Relaxed structures from a DFT study of these cases:
- a 2-atom Au cluster on monolayer MoS2
- a single Au adatom on monolayer MoS2
- a 3-atom Au cluster on monolayer MoS2
- a 4-atom Au cluster on monolayer MoS2
- a 5-atom Au cluster on monolayer MoS2
- a 6-atom Au cluster on monolayer MoS2

They can include metastable forms and reference structures, such as a clean host or a free molecule. Learned potentials proposed many of the starting structures, and made any amorphous part.

A slab (AuMo16S32, net moment 1 μB), relaxed in r2SCAN+rVV10:
49
Lattice="12.6896 0 0 6.3448 10.9895 0 0 0 21.6" pbc="T T F"
S 1.586 0.916 2.002
S 4.758 0.916 2.001
S 7.931 0.916 2.001
S 11.104 0.916 2
S 3.174 3.66 1.998
S 6.345 3.663 2
S 9.517 3.663 2.001
S 12.688 3.661 1.998
S 4.762 6.411 1.998
S 7.931 6.411 2
S 11.101 6.41 1.999
S 14.276 6.411 1.996
S 6.345 9.158 2.002
S 9.518 9.158 2.002
S 12.688 9.161 1.999
S 15.864 9.161 1.998
Mo -0.001 0 3.557
Mo 3.173 0 3.558
Mo 6.344 0.002 3.556
Mo 9.518 0.002 3.556
Mo 1.586 2.749 3.557
Mo 4.76 2.746 3.556
Mo 7.931 2.747 3.556
Mo 11.102 2.746 3.556
Mo 3.177 5.492 3.551
Mo 6.346 5.494 3.556
Mo 9.515 5.494 3.556
Mo 12.685 5.492 3.551
Mo 4.757 8.241 3.557
Mo 7.931 8.242 3.557
Mo 11.105 8.241 3.557
Mo 14.276 8.248 3.551
S 1.586 0.917 5.113
S 4.759 0.916 5.113
S 7.931 0.917 5.112
S 11.104 0.916 5.113
S 3.174 3.663 5.114
S 6.346 3.663 5.112
S 9.517 3.663 5.112
S 12.688 3.662 5.114
S 4.76 6.409 5.113
S 7.931 6.411 5.113
S 11.101 6.409 5.114
S 14.277 6.41 5.083
S 6.344 9.158 5.113
S 9.518 9.157 5.113
S 12.69 9.16 5.114
S 15.862 9.16 5.114
Au 14.35 6.381 7.389

A slab (AuMo16S32, net moment 1 μB), relaxed in r2SCAN+rVV10:
49
Lattice="12.6896 0 0 6.3448 10.9895 0 0 0 21.6" pbc="T T F"
S 1.586 0.916 2
S 4.759 0.916 2
S 7.931 0.916 2.001
S 11.103 0.917 2.002
S 3.173 3.663 2
S 6.345 3.663 2
S 9.516 3.66 1.999
S 12.692 3.661 1.999
S 4.758 6.411 2
S 7.928 6.411 1.998
S 11.104 6.411 1.996
S 14.279 6.41 1.999
S 6.345 9.158 2.002
S 9.515 9.161 1.998
S 12.691 9.161 1.998
S 15.862 9.158 2.002
Mo 0.001 0 3.557
Mo 3.172 0.002 3.555
Mo 6.345 0.001 3.556
Mo 9.517 0 3.557
Mo 1.587 2.746 3.556
Mo 4.759 2.747 3.556
Mo 7.93 2.746 3.556
Mo 11.104 2.749 3.557
Mo 3.175 5.494 3.556
Mo 6.343 5.495 3.555
Mo 9.512 5.493 3.551
Mo 12.695 5.492 3.551
Mo 4.758 8.242 3.557
Mo 7.932 8.241 3.557
Mo 11.103 8.248 3.551
Mo 14.274 8.241 3.557
S 1.587 0.916 5.113
S 4.758 0.917 5.112
S 7.931 0.916 5.113
S 11.103 0.917 5.113
S 3.174 3.663 5.112
S 6.344 3.663 5.112
S 9.515 3.663 5.114
S 12.692 3.661 5.114
S 4.759 6.411 5.113
S 7.929 6.409 5.114
S 11.1 6.413 5.084
S 14.279 6.41 5.114
S 6.345 9.158 5.113
S 9.518 9.16 5.114
S 12.689 9.16 5.114
S 15.861 9.158 5.113
Au 10.911 6.54 7.382

A slab (AuMo16S32, net moment 1 μB), relaxed in PBEsol:
49
Lattice="12.5632 0 0 6.2816 10.8801 0 0 0 21.3849" pbc="T T F"
S 1.57 0.908 1.964
S 4.71 0.906 1.961
S 7.852 0.907 1.96
S 10.994 0.906 1.961
S 3.141 3.627 1.961
S 6.281 3.627 1.96
S 9.422 3.627 1.96
S 12.562 3.627 1.962
S 4.711 6.346 1.961
S 7.852 6.348 1.961
S 10.993 6.345 1.962
S 14.133 6.347 1.959
S 6.28 9.066 1.964
S 9.424 9.066 1.963
S 12.565 9.067 1.962
S 15.703 9.067 1.962
Mo 0 0 3.521
Mo 3.141 0 3.521
Mo 6.281 0.002 3.519
Mo 9.423 0.002 3.519
Mo 1.57 2.722 3.522
Mo 4.713 2.719 3.519
Mo 7.852 2.72 3.518
Mo 10.991 2.719 3.519
Mo 3.144 5.439 3.52
Mo 6.283 5.439 3.519
Mo 9.42 5.439 3.519
Mo 12.561 5.438 3.521
Mo 4.71 8.159 3.522
Mo 7.852 8.16 3.521
Mo 10.994 8.159 3.522
Mo 14.134 8.163 3.521
S 1.57 0.907 5.079
S 4.711 0.907 5.079
S 7.852 0.909 5.077
S 10.993 0.907 5.079
S 3.144 3.624 5.082
S 6.283 3.626 5.077
S 9.421 3.626 5.077
S 12.56 3.623 5.082
S 4.715 6.345 5.082
S 7.852 6.346 5.079
S 10.987 6.346 5.082
S 14.136 6.346 5.057
S 6.282 9.067 5.079
S 9.423 9.067 5.079
S 12.561 9.072 5.082
S 15.706 9.072 5.082
Au 14.213 6.315 7.345

A slab (AuMo16S32, net moment 1 μB), relaxed in rev-vdW-DF2:
49
Lattice="12.6803 0 0 6.3402 10.9815 0 0 0 21.5842" pbc="T T F"
S 1.585 0.916 1.987
S 4.755 0.915 1.985
S 7.925 0.915 1.985
S 11.095 0.915 1.985
S 3.171 3.658 1.984
S 6.34 3.661 1.985
S 9.511 3.661 1.985
S 12.679 3.658 1.985
S 4.758 6.406 1.984
S 7.925 6.406 1.985
S 11.092 6.406 1.985
S 14.265 6.406 1.978
S 6.339 9.151 1.987
S 9.511 9.151 1.987
S 12.679 9.154 1.985
S 15.852 9.154 1.984
Mo 3.172 5.49 3.549
Mo 12.678 5.489 3.549
Mo 14.266 8.239 3.549
Mo 0 0 3.554
Mo 3.17 0 3.554
Mo 6.34 0.002 3.554
Mo 9.511 0.002 3.553
Mo 1.585 2.747 3.555
Mo 4.757 2.744 3.553
Mo 7.925 2.745 3.552
Mo 11.094 2.744 3.553
Mo 6.342 5.49 3.553
Mo 9.508 5.49 3.553
Mo 4.754 8.236 3.555
Mo 7.925 8.236 3.554
Mo 11.097 8.236 3.555
S 1.585 0.915 5.122
S 4.755 0.915 5.122
S 7.925 0.917 5.121
S 11.096 0.915 5.122
S 3.173 3.66 5.123
S 6.342 3.659 5.121
S 9.508 3.659 5.121
S 12.678 3.659 5.123
S 4.757 6.404 5.123
S 7.925 6.407 5.122
S 11.093 6.404 5.123
S 14.267 6.405 5.094
S 6.34 9.151 5.122
S 9.51 9.151 5.122
S 12.681 9.154 5.123
S 15.85 9.154 5.123
Au 14.33 6.381 7.436

A slab (Au2Mo16S32), relaxed in r2SCAN+rVV10:
50
Lattice="12.6896 0 0 6.3448 10.9895 0 0 0 21.6" pbc="T T F"
S 1.597 0.917 2.014
S 4.754 0.913 2.013
S 7.927 0.915 1.977
S 11.121 0.931 1.994
S 3.16 3.658 1.998
S 6.341 3.66 1.977
S 9.518 3.664 2.03
S 12.682 3.658 2.021
S 4.749 6.412 1.971
S 7.953 6.419 1.994
S 11.095 6.407 2.021
S 14.261 6.402 1.998
S 12.679 9.149 1.998
S 15.859 9.149 1.971
S 6.356 9.165 1.992
S 9.524 9.167 2.014
Mo 4.757 2.756 3.55
Mo 3.171 5.495 3.544
Mo 6.345 5.509 3.516
Mo 4.759 8.242 3.531
Mo 14.275 8.241 3.544
Mo 12.696 10.984 3.55
Mo 15.875 10.983 3.516
Mo 0.005 0 3.556
Mo 3.176 0.002 3.577
Mo 1.586 2.746 3.571
Mo 7.918 2.74 3.551
Mo 11.102 2.74 3.581
Mo 9.51 5.497 3.581
Mo 12.686 5.492 3.571
Mo 7.934 8.247 3.556
Mo 11.102 8.242 3.571
S 1.583 0.913 5.127
S 7.951 0.882 5.069
S 11.099 0.895 5.112
S 3.177 3.673 5.114
S 6.325 3.697 5.07
S 12.69 3.662 5.131
S 4.763 6.416 5.088
S 7.911 6.417 5.112
S 11.103 6.412 5.131
S 14.284 6.416 5.107
S 6.337 9.153 5.102
S 9.513 9.157 5.127
S 12.701 9.157 5.114
S 15.869 9.159 5.088
S 4.794 0.936 5.154
S 9.491 3.648 5.167
Au 6.127 1.706 7.284
Au 8.338 2.982 7.279

A slab (Au2Mo16S32), relaxed in r2SCAN+rVV10:
50
Lattice="12.6896 0 0 6.3448 10.9895 0 0 0 21.6" pbc="T T F"
S 1.586 0.916 2.005
S 4.754 0.921 1.997
S 7.936 0.921 1.997
S 11.104 0.916 2.004
S 3.172 3.663 2.002
S 6.345 3.664 2.002
S 9.519 3.663 2.003
S 12.69 3.663 2.004
S 4.759 6.41 2.001
S 7.931 6.411 2.003
S 11.102 6.403 1.997
S 14.278 6.405 1.997
S 6.346 9.16 2.002
S 9.51 9.161 1.997
S 12.691 9.158 2.005
S 15.868 9.16 1.997
Mo 6.344 0.015 3.548
Mo 11.089 8.234 3.547
Mo 14.289 8.234 3.549
Mo -0.001 -0.001 3.559
Mo 1.586 2.747 3.558
Mo 4.757 2.748 3.556
Mo 7.932 2.748 3.557
Mo 11.103 2.747 3.559
Mo 3.172 5.493 3.556
Mo 6.345 5.495 3.557
Mo 9.517 5.493 3.557
Mo 12.689 5.496 3.557
Mo 4.759 8.243 3.555
Mo 7.93 8.243 3.558
Mo 9.518 10.988 3.557
Mo 15.86 10.988 3.557
S 1.588 0.916 5.114
S 4.761 0.918 5.112
S 7.929 0.917 5.111
S 11.102 0.915 5.114
S 3.173 3.664 5.113
S 6.345 3.664 5.112
S 9.517 3.663 5.114
S 12.69 3.665 5.114
S 4.759 6.411 5.112
S 7.931 6.41 5.113
S 11.102 6.412 5.112
S 14.279 6.411 5.112
S 6.344 9.158 5.113
S 9.518 9.155 5.112
S 12.689 9.158 5.075
S 15.863 9.155 5.111
Au 12.695 9.155 7.329
Au 12.702 9.146 9.807

A slab (Au2Mo16S32), relaxed in r2SCAN+rVV10:
50
Lattice="12.6896 0 0 6.3448 10.9895 0 0 0 21.6" pbc="T T F"
S 1.587 0.913 2.003
S 4.758 0.912 2.002
S 7.931 0.913 2.002
S 11.103 0.916 2.003
S 3.175 3.658 1.992
S 6.345 3.664 1.999
S 9.52 3.664 2.002
S 12.685 3.659 1.997
S 4.765 6.411 1.992
S 7.933 6.412 2.002
S 11.097 6.409 1.998
S 14.274 6.412 2.007
S 6.348 9.159 2.003
S 9.514 9.16 2.004
S 12.688 9.165 1.998
S 15.864 9.164 1.997
Mo 3.186 5.487 3.545
Mo 0 0 3.558
Mo 3.172 0 3.561
Mo 6.343 0 3.559
Mo 9.519 0 3.559
Mo 1.587 2.749 3.553
Mo 4.758 2.746 3.553
Mo 7.931 2.747 3.554
Mo 11.104 2.746 3.559
Mo 6.346 5.496 3.554
Mo 9.516 5.496 3.559
Mo 12.676 5.487 3.553
Mo 4.757 8.24 3.553
Mo 7.931 8.242 3.56
Mo 11.104 8.242 3.554
Mo 14.276 8.258 3.553
S 1.585 0.921 5.114
S 4.758 0.919 5.114
S 7.931 0.919 5.113
S 11.105 0.915 5.115
S 3.175 3.663 5.109
S 6.345 3.663 5.11
S 9.514 3.662 5.113
S 12.691 3.662 5.113
S 4.76 6.409 5.109
S 7.929 6.41 5.114
S 11.102 6.412 5.113
S 14.279 6.409 5.08
S 6.341 9.156 5.113
S 9.52 9.155 5.114
S 12.687 9.159 5.113
S 15.864 9.158 5.113
Au 14.602 6.226 7.31
Au 15.196 5.891 9.692

A slab (Au2Mo16S32), relaxed in PBEsol:
50
Lattice="12.5632 0 0 6.2816 10.8801 0 0 0 21.3849" pbc="T T F"
S 7.846 0.909 1.943
S 6.28 3.62 1.943
S 4.702 6.348 1.932
S 15.701 9.059 1.931
S 1.582 0.908 1.975
S 4.707 0.905 1.975
S 11.012 0.924 1.956
S 3.129 3.619 1.958
S 9.423 3.627 1.995
S 12.555 3.621 1.983
S 10.984 6.342 1.983
S 14.119 6.338 1.958
S 7.877 6.354 1.956
S 6.294 9.074 1.952
S 9.43 9.076 1.975
S 12.551 9.06 1.958
Mo 0.005 -0.001 3.52
Mo 3.144 0.002 3.541
Mo 1.57 2.719 3.535
Mo 4.709 2.728 3.515
Mo 7.838 2.712 3.522
Mo 10.991 2.712 3.547
Mo 3.14 5.44 3.506
Mo 9.415 5.442 3.547
Mo 12.559 5.438 3.535
Mo 6.282 5.453 3.48
Mo 4.711 8.16 3.493
Mo 7.854 8.165 3.52
Mo 10.991 8.16 3.535
Mo 14.133 8.159 3.506
Mo 12.569 10.874 3.515
Mo 15.716 10.874 3.48
S 7.87 0.873 5.047
S 6.262 3.659 5.047
S 1.567 0.903 5.093
S 4.748 0.928 5.121
S 10.988 0.883 5.078
S 3.145 3.639 5.078
S 9.399 3.613 5.135
S 12.566 3.626 5.097
S 10.994 6.349 5.097
S 4.716 6.352 5.053
S 7.829 6.355 5.078
S 14.144 6.353 5.072
S 6.272 9.061 5.068
S 9.418 9.065 5.093
S 12.576 9.064 5.078
S 15.711 9.068 5.053
Au 6.051 1.68 7.192
Au 8.268 2.96 7.194

A slab (Au2Mo16S32), relaxed in rev-vdW-DF2:
50
Lattice="12.6803 0 0 6.3402 10.9815 0 0 0 21.5842" pbc="T T F"
S 1.595 0.916 1.997
S 4.751 0.913 1.996
S 7.921 0.915 1.965
S 11.112 0.93 1.98
S 3.16 3.656 1.983
S 6.338 3.657 1.965
S 9.512 3.662 2.014
S 12.673 3.656 2.005
S 4.747 6.408 1.96
S 7.946 6.413 1.98
S 11.087 6.402 2.005
S 14.252 6.398 1.985
S 12.671 9.145 1.983
S 15.848 9.143 1.96
S 6.35 9.157 1.978
S 9.516 9.16 1.997
Mo 4.753 2.752 3.547
Mo 3.17 5.491 3.543
Mo 6.341 5.503 3.517
Mo 4.755 8.236 3.532
Mo 14.265 8.236 3.543
Mo 12.685 10.977 3.547
Mo 15.862 10.976 3.517
Mo 0.005 0 3.553
Mo 3.173 0.002 3.571
Mo 1.585 2.744 3.566
Mo 7.913 2.738 3.551
Mo 11.094 2.737 3.577
Mo 9.503 5.494 3.577
Mo 12.676 5.488 3.568
Mo 7.927 8.241 3.553
Mo 11.094 8.236 3.566
S 1.583 0.913 5.134
S 7.941 0.884 5.084
S 11.092 0.894 5.121
S 3.175 3.669 5.123
S 6.322 3.69 5.084
S 12.683 3.659 5.139
S 4.76 6.41 5.101
S 7.906 6.414 5.121
S 11.095 6.409 5.139
S 14.274 6.411 5.117
S 6.333 9.147 5.112
S 9.507 9.15 5.134
S 12.69 9.151 5.123
S 15.856 9.154 5.101
S 4.787 0.934 5.157
S 9.488 3.648 5.168
Au 8.372 3.003 7.333
Au 6.144 1.717 7.377

A slab (Au2Mo16S32), relaxed in PBEsol:
50
Lattice="12.5632 0 0 6.2816 10.8801 0 0 0 21.3849" pbc="T T F"
S 1.57 0.907 1.965
S 4.707 0.911 1.959
S 7.856 0.911 1.958
S 10.993 0.907 1.965
S 3.14 3.626 1.963
S 6.282 3.627 1.962
S 9.423 3.626 1.963
S 12.563 3.626 1.965
S 4.711 6.347 1.962
S 7.852 6.347 1.962
S 10.991 6.341 1.958
S 14.135 6.341 1.958
S 6.282 9.068 1.963
S 9.416 9.068 1.958
S 12.563 9.067 1.968
S 15.71 9.068 1.958
Mo 0 0 3.523
Mo 3.142 -0.001 3.522
Mo 6.282 0.014 3.515
Mo 9.421 -0.001 3.522
Mo 1.571 2.72 3.523
Mo 4.71 2.72 3.521
Mo 7.853 2.72 3.521
Mo 10.992 2.72 3.523
Mo 3.14 5.439 3.521
Mo 6.282 5.44 3.52
Mo 9.423 5.439 3.521
Mo 12.563 5.442 3.522
Mo 4.712 8.161 3.52
Mo 7.851 8.161 3.521
Mo 10.98 8.153 3.515
Mo 14.146 8.153 3.515
S 12.563 9.066 5.05
S 1.572 0.906 5.081
S 4.713 0.909 5.08
S 7.851 0.909 5.08
S 10.992 0.906 5.081
S 3.141 3.627 5.08
S 6.282 3.627 5.079
S 9.422 3.627 5.08
S 12.563 3.628 5.081
S 4.712 6.346 5.079
S 7.851 6.346 5.079
S 10.99 6.347 5.08
S 14.136 6.347 5.08
S 6.282 9.066 5.08
S 9.421 9.064 5.08
S 15.705 9.064 5.08
Au 12.569 9.061 7.29
Au 12.58 9.052 9.764

A slab (Au2Mo16S32), relaxed in rev-vdW-DF2:
50
Lattice="12.6803 0 0 6.3402 10.9815 0 0 0 21.5842" pbc="T T F"
S 1.585 0.915 1.989
S 4.751 0.92 1.982
S 7.93 0.92 1.981
S 11.096 0.915 1.989
S 3.169 3.66 1.987
S 6.34 3.661 1.987
S 9.511 3.66 1.987
S 12.68 3.66 1.989
S 4.755 6.405 1.986
S 7.925 6.406 1.987
S 11.093 6.399 1.981
S 14.267 6.4 1.981
S 6.34 9.153 1.987
S 9.504 9.153 1.981
S 12.681 9.151 1.99
S 15.857 9.153 1.981
Mo 6.34 0.015 3.547
Mo 11.082 8.229 3.546
Mo 14.279 8.229 3.547
Mo 0 0 3.556
Mo 3.172 -0.001 3.554
Mo 9.509 -0.001 3.554
Mo 1.586 2.746 3.556
Mo 4.754 2.746 3.554
Mo 7.927 2.746 3.554
Mo 11.095 2.746 3.556
Mo 3.17 5.489 3.554
Mo 6.34 5.491 3.554
Mo 9.51 5.489 3.554
Mo 12.68 5.493 3.554
Mo 4.756 8.237 3.553
Mo 7.924 8.237 3.554
S 1.587 0.914 5.124
S 4.757 0.917 5.122
S 7.924 0.917 5.122
S 11.094 0.914 5.124
S 3.171 3.661 5.123
S 6.34 3.661 5.122
S 9.51 3.661 5.123
S 12.68 3.662 5.124
S 4.755 6.406 5.122
S 7.925 6.406 5.122
S 11.093 6.406 5.122
S 14.268 6.406 5.122
S 9.509 9.149 5.122
S 15.852 9.149 5.122
S 6.34 9.151 5.123
S 12.68 9.151 5.087
Au 12.687 9.146 7.364
Au 12.699 9.135 9.865

A slab (Au3Mo16S32, net moment 1 μB), relaxed in r2SCAN+rVV10:
51
Lattice="12.6896 0 0 6.3448 10.9895 0 0 0 21.6" pbc="T T F"
S 1.59 0.917 2.002
S 4.757 0.921 2.012
S 7.927 0.909 1.998
S 11.103 0.91 1.992
S 3.177 3.659 2.012
S 6.335 3.658 1.999
S 9.517 3.655 1.982
S 12.701 3.669 2
S 4.751 6.411 1.998
S 7.924 6.415 1.982
S 11.114 6.416 2.006
S 14.276 6.408 2.01
S 6.34 9.16 1.992
S 9.526 9.166 1.999
S 12.689 9.16 2.01
S 15.856 9.154 2.002
Mo 7.929 2.747 3.543
Mo 11.109 2.744 3.54
Mo 6.344 5.493 3.543
Mo 9.509 5.49 3.534
Mo 7.93 8.249 3.541
Mo -0.001 -0.001 3.55
Mo 3.169 0.001 3.563
Mo 6.344 0.002 3.564
Mo 1.586 2.744 3.561
Mo 4.758 2.747 3.572
Mo 3.173 5.493 3.563
Mo 12.695 5.489 3.567
Mo 11.101 8.25 3.565
Mo 14.273 8.241 3.565
Mo 17.447 8.244 3.553
Mo 15.863 10.988 3.553
S 1.579 0.912 5.115
S 4.757 0.911 5.124
S 7.937 0.922 5.109
S 11.105 0.917 5.105
S 3.167 3.665 5.123
S 6.373 3.68 5.12
S 9.523 3.656 5.092
S 12.685 3.653 5.115
S 4.767 6.412 5.109
S 7.927 6.419 5.092
S 11.091 6.405 5.103
S 14.282 6.41 5.122
S 6.347 9.158 5.105
S 9.507 9.158 5.115
S 12.691 9.163 5.122
S 15.865 9.16 5.113
Au 10.363 5.983 7.248
Au 7.238 4.179 7.253
Au 8.811 5.088 9.056

A slab (Au3Mo16S32, net moment 1 μB), relaxed in r2SCAN+rVV10:
51
Lattice="12.6896 0 0 6.3448 10.9895 0 0 0 21.6" pbc="T T F"
S 1.585 0.918 1.999
S 4.758 0.916 1.999
S 7.932 0.919 1.999
S 11.104 0.917 2.003
S 3.172 3.662 2.003
S 6.345 3.661 2.003
S 9.518 3.665 2.001
S 12.689 3.665 2.002
S 4.759 6.409 2
S 7.929 6.405 1.998
S 11.103 6.409 1.995
S 14.278 6.405 1.998
S 6.339 9.16 1.997
S 9.504 9.156 1.993
S 12.702 9.156 1.994
S 15.868 9.16 1.997
Mo 11.102 8.249 3.537
Mo 0 0 3.558
Mo 3.169 0 3.553
Mo 6.348 0.001 3.553
Mo 9.517 0 3.558
Mo 4.759 2.748 3.558
Mo 7.934 2.749 3.558
Mo 11.104 2.749 3.559
Mo 14.274 2.749 3.558
Mo 3.175 5.493 3.557
Mo 6.343 5.493 3.557
Mo 9.515 5.495 3.556
Mo 12.691 5.495 3.557
Mo 4.759 8.24 3.556
Mo 7.915 8.238 3.554
Mo 14.293 8.237 3.553
S 1.587 0.916 5.116
S 4.759 0.917 5.116
S 7.93 0.916 5.116
S 11.104 0.917 5.114
S 3.171 3.663 5.113
S 6.346 3.663 5.114
S 9.519 3.666 5.115
S 12.688 3.666 5.115
S 4.759 6.409 5.115
S 7.929 6.406 5.115
S 11.103 6.423 5.104
S 14.278 6.406 5.115
S 6.341 9.158 5.116
S 9.488 9.158 5.098
S 12.718 9.158 5.097
S 15.866 9.158 5.115
Au 9.703 9.228 7.388
Au 12.504 9.227 7.386
Au 11.106 9.258 9.556

A slab (Au3Mo16S32, net moment 1 μB), relaxed in r2SCAN+rVV10:
51
Lattice="12.6896 0 0 6.3448 10.9895 0 0 0 21.6" pbc="T T F"
S 1.591 0.923 1.995
S 4.758 0.922 2.001
S 7.926 0.923 1.996
S 11.103 0.927 1.995
S 3.17 3.664 2.01
S 6.347 3.664 2.01
S 9.521 3.662 2.011
S 12.685 3.663 2.011
S 4.759 6.401 2.003
S 7.931 6.4 2
S 11.103 6.407 2.002
S 14.276 6.401 2
S 6.351 9.16 1.981
S 9.521 9.159 1.993
S 12.686 9.159 1.993
S 15.855 9.16 1.981
Mo 0 0.001 3.539
Mo 9.517 0.001 3.54
Mo 7.935 8.239 3.544
Mo 14.272 8.24 3.543
Mo 17.448 8.249 3.535
Mo 3.174 0 3.553
Mo 6.343 0 3.553
Mo 4.759 2.749 3.564
Mo 7.933 2.746 3.564
Mo 11.104 2.749 3.57
Mo 14.273 2.746 3.564
Mo 6.349 5.494 3.566
Mo 9.52 5.497 3.562
Mo 12.688 5.497 3.562
Mo 15.858 5.494 3.566
Mo 11.103 8.243 3.552
S 1.582 0.907 5.109
S 4.758 0.912 5.112
S 7.935 0.907 5.109
S 11.103 0.886 5.114
S 3.17 3.659 5.123
S 6.347 3.659 5.123
S 9.514 3.667 5.124
S 12.693 3.668 5.124
S 4.759 6.428 5.112
S 7.934 6.418 5.117
S 11.104 6.418 5.116
S 14.272 6.418 5.116
S 6.353 9.158 5.095
S 9.516 9.157 5.106
S 12.691 9.157 5.106
S 15.854 9.158 5.094
Au 17.442 10.923 7.25
Au 4.766 7.329 7.255
Au 17.45 9.124 9.068

A slab (Au3Mo16S32, net moment 1 μB), relaxed in PBEsol:
51
Lattice="12.5632 0 0 6.2816 10.8801 0 0 0 21.3849" pbc="T T F"
S 1.57 0.909 1.961
S 4.711 0.905 1.962
S 7.852 0.909 1.961
S 10.993 0.908 1.964
S 3.14 3.625 1.963
S 6.282 3.624 1.963
S 9.423 3.629 1.962
S 12.562 3.629 1.962
S 4.711 6.345 1.96
S 7.851 6.343 1.96
S 10.993 6.346 1.96
S 14.134 6.343 1.96
S 6.277 9.068 1.959
S 9.41 9.065 1.957
S 12.575 9.065 1.958
S 15.709 9.068 1.959
Mo 0 0 3.522
Mo 6.285 -0.001 3.519
Mo 9.422 0 3.522
Mo 4.711 2.72 3.521
Mo 7.855 2.722 3.521
Mo 10.993 2.722 3.522
Mo 14.131 2.722 3.521
Mo 3.143 5.438 3.52
Mo 6.28 5.438 3.519
Mo 9.421 5.441 3.522
Mo 12.565 5.441 3.522
Mo 4.711 8.158 3.519
Mo 7.838 8.156 3.52
Mo 10.992 8.167 3.507
Mo 14.148 8.156 3.52
Mo 9.419 10.879 3.52
S 1.571 0.908 5.083
S 4.711 0.91 5.083
S 7.851 0.908 5.082
S 10.993 0.908 5.08
S 3.14 3.626 5.079
S 6.283 3.626 5.079
S 9.424 3.629 5.081
S 12.562 3.629 5.081
S 4.711 6.345 5.08
S 7.848 6.341 5.081
S 14.137 6.341 5.082
S 10.993 6.358 5.073
S 6.277 9.067 5.083
S 9.395 9.066 5.069
S 12.591 9.066 5.069
S 15.709 9.067 5.083
Au 9.602 9.152 7.345
Au 12.383 9.152 7.344
Au 10.995 9.192 9.515

A slab (Au3Mo16S32, net moment 1 μB), relaxed in rev-vdW-DF2:
51
Lattice="12.6803 0 0 6.3402 10.9815 0 0 0 21.5842" pbc="T T F"
S 1.584 0.918 1.985
S 4.755 0.916 1.985
S 7.926 0.918 1.985
S 11.095 0.917 1.989
S 3.17 3.658 1.988
S 6.341 3.658 1.988
S 9.511 3.663 1.987
S 12.68 3.663 1.987
S 4.755 6.405 1.986
S 7.925 6.401 1.984
S 11.095 6.402 1.982
S 14.266 6.401 1.984
S 9.497 9.15 1.977
S 12.693 9.149 1.978
S 6.334 9.153 1.983
S 15.857 9.153 1.982
Mo 11.095 8.242 3.534
Mo 0 0 3.555
Mo 3.167 -0.001 3.55
Mo 6.343 0 3.55
Mo 9.51 0 3.555
Mo 4.755 2.746 3.556
Mo 7.928 2.747 3.555
Mo 11.095 2.747 3.556
Mo 14.263 2.747 3.555
Mo 3.172 5.489 3.554
Mo 6.338 5.489 3.554
Mo 9.509 5.492 3.556
Mo 12.682 5.492 3.556
Mo 4.755 8.234 3.554
Mo 7.91 8.232 3.551
Mo 14.281 8.232 3.551
S 1.587 0.915 5.125
S 4.755 0.917 5.124
S 7.924 0.915 5.125
S 11.095 0.916 5.124
S 3.169 3.66 5.123
S 6.341 3.66 5.123
S 9.512 3.663 5.125
S 12.679 3.663 5.125
S 4.755 6.403 5.124
S 7.921 6.402 5.124
S 11.095 6.42 5.115
S 14.269 6.402 5.124
S 6.337 9.151 5.125
S 9.486 9.15 5.106
S 12.705 9.15 5.106
S 15.854 9.151 5.125
Au 9.677 9.229 7.423
Au 12.513 9.229 7.421
Au 11.097 9.259 9.612

A slab (Au4Mo16S32), relaxed in r2SCAN+rVV10:
52
Lattice="12.6896 0 0 6.3448 10.9895 0 0 0 21.6" pbc="T T F"
S 1.59 0.922 1.989
S 4.76 0.919 1.997
S 7.929 0.919 1.997
S 11.1 0.922 1.989
S 3.175 3.665 2.002
S 6.345 3.665 2.006
S 9.515 3.665 2.002
S 12.69 3.665 2.007
S 4.757 6.404 2.003
S 7.933 6.404 2.003
S 11.101 6.413 2.001
S 14.279 6.412 2.001
S 6.345 9.156 2.013
S 9.521 9.154 1.993
S 12.69 9.158 2
S 15.858 9.154 1.993
Mo 12.69 0.02 3.549
Mo 9.516 10.986 3.545
Mo 15.863 10.986 3.545
Mo 6.345 0.001 3.553
Mo 1.591 2.744 3.556
Mo 4.757 2.748 3.559
Mo 7.932 2.748 3.559
Mo 11.098 2.744 3.556
Mo 3.171 5.492 3.561
Mo 6.345 5.496 3.563
Mo 9.519 5.492 3.561
Mo 12.69 5.506 3.552
Mo 7.947 8.233 3.555
Mo 11.103 8.245 3.556
Mo 14.276 8.245 3.556
Mo 17.432 8.233 3.556
S 1.59 0.914 5.107
S 4.756 0.912 5.109
S 7.934 0.912 5.109
S 11.1 0.914 5.107
S 3.171 3.659 5.118
S 6.345 3.662 5.116
S 9.518 3.659 5.118
S 12.69 3.662 5.112
S 4.754 6.409 5.118
S 7.936 6.409 5.118
S 11.105 6.415 5.115
S 14.274 6.415 5.115
S 6.345 9.156 5.084
S 9.521 9.161 5.112
S 12.69 9.162 5.11
S 15.859 9.161 5.112
Au 12.689 2.709 7.277
Au 6.351 9.389 7.325
Au 12.695 0.681 8.77
Au 6.363 9.285 9.88

A slab (Au4Mo16S32), relaxed in r2SCAN+rVV10:
52
Lattice="12.6896 0 0 6.3448 10.9895 0 0 0 21.6" pbc="T T F"
S 1.585 0.919 2.01
S 4.756 0.922 2.003
S 7.935 0.917 2
S 11.106 0.916 2.011
S 3.172 3.66 2.008
S 6.342 3.662 2.003
S 9.519 3.658 1.999
S 12.691 3.654 2.011
S 4.757 6.41 2.006
S 7.925 6.406 1.994
S 11.106 6.4 1.968
S 14.283 6.409 1.994
S 6.337 9.162 2.004
S 9.505 9.17 2
S 12.706 9.167 1.978
S 15.867 9.16 2.002
Mo 9.521 5.498 3.545
Mo 12.688 5.5 3.544
Mo 11.116 8.237 3.512
Mo 14.277 8.242 3.548
Mo 0.002 0 3.568
Mo 3.173 0.014 3.565
Mo 6.346 0 3.551
Mo 9.518 0 3.561
Mo 1.591 2.744 3.566
Mo 4.761 2.748 3.563
Mo 7.93 2.748 3.554
Mo 11.099 2.747 3.567
Mo 6.345 5.492 3.558
Mo 15.86 5.493 3.561
Mo 7.919 8.232 3.551
Mo 17.447 8.243 3.561
S 1.587 0.916 5.128
S 4.766 0.916 5.117
S 7.928 0.916 5.113
S 11.1 0.914 5.123
S 3.176 3.665 5.123
S 6.349 3.663 5.116
S 9.512 3.671 5.114
S 12.677 3.676 5.129
S 4.757 6.409 5.116
S 7.933 6.407 5.112
S 11.106 6.427 5.078
S 14.268 6.414 5.112
S 9.53 9.137 5.081
S 12.684 9.15 5.096
S 6.345 9.152 5.118
S 15.856 9.155 5.113
Au 12.033 4.608 7.254
Au 9.715 8.688 7.301
Au 10.886 6.482 8.503
Au 9.753 8.426 9.836
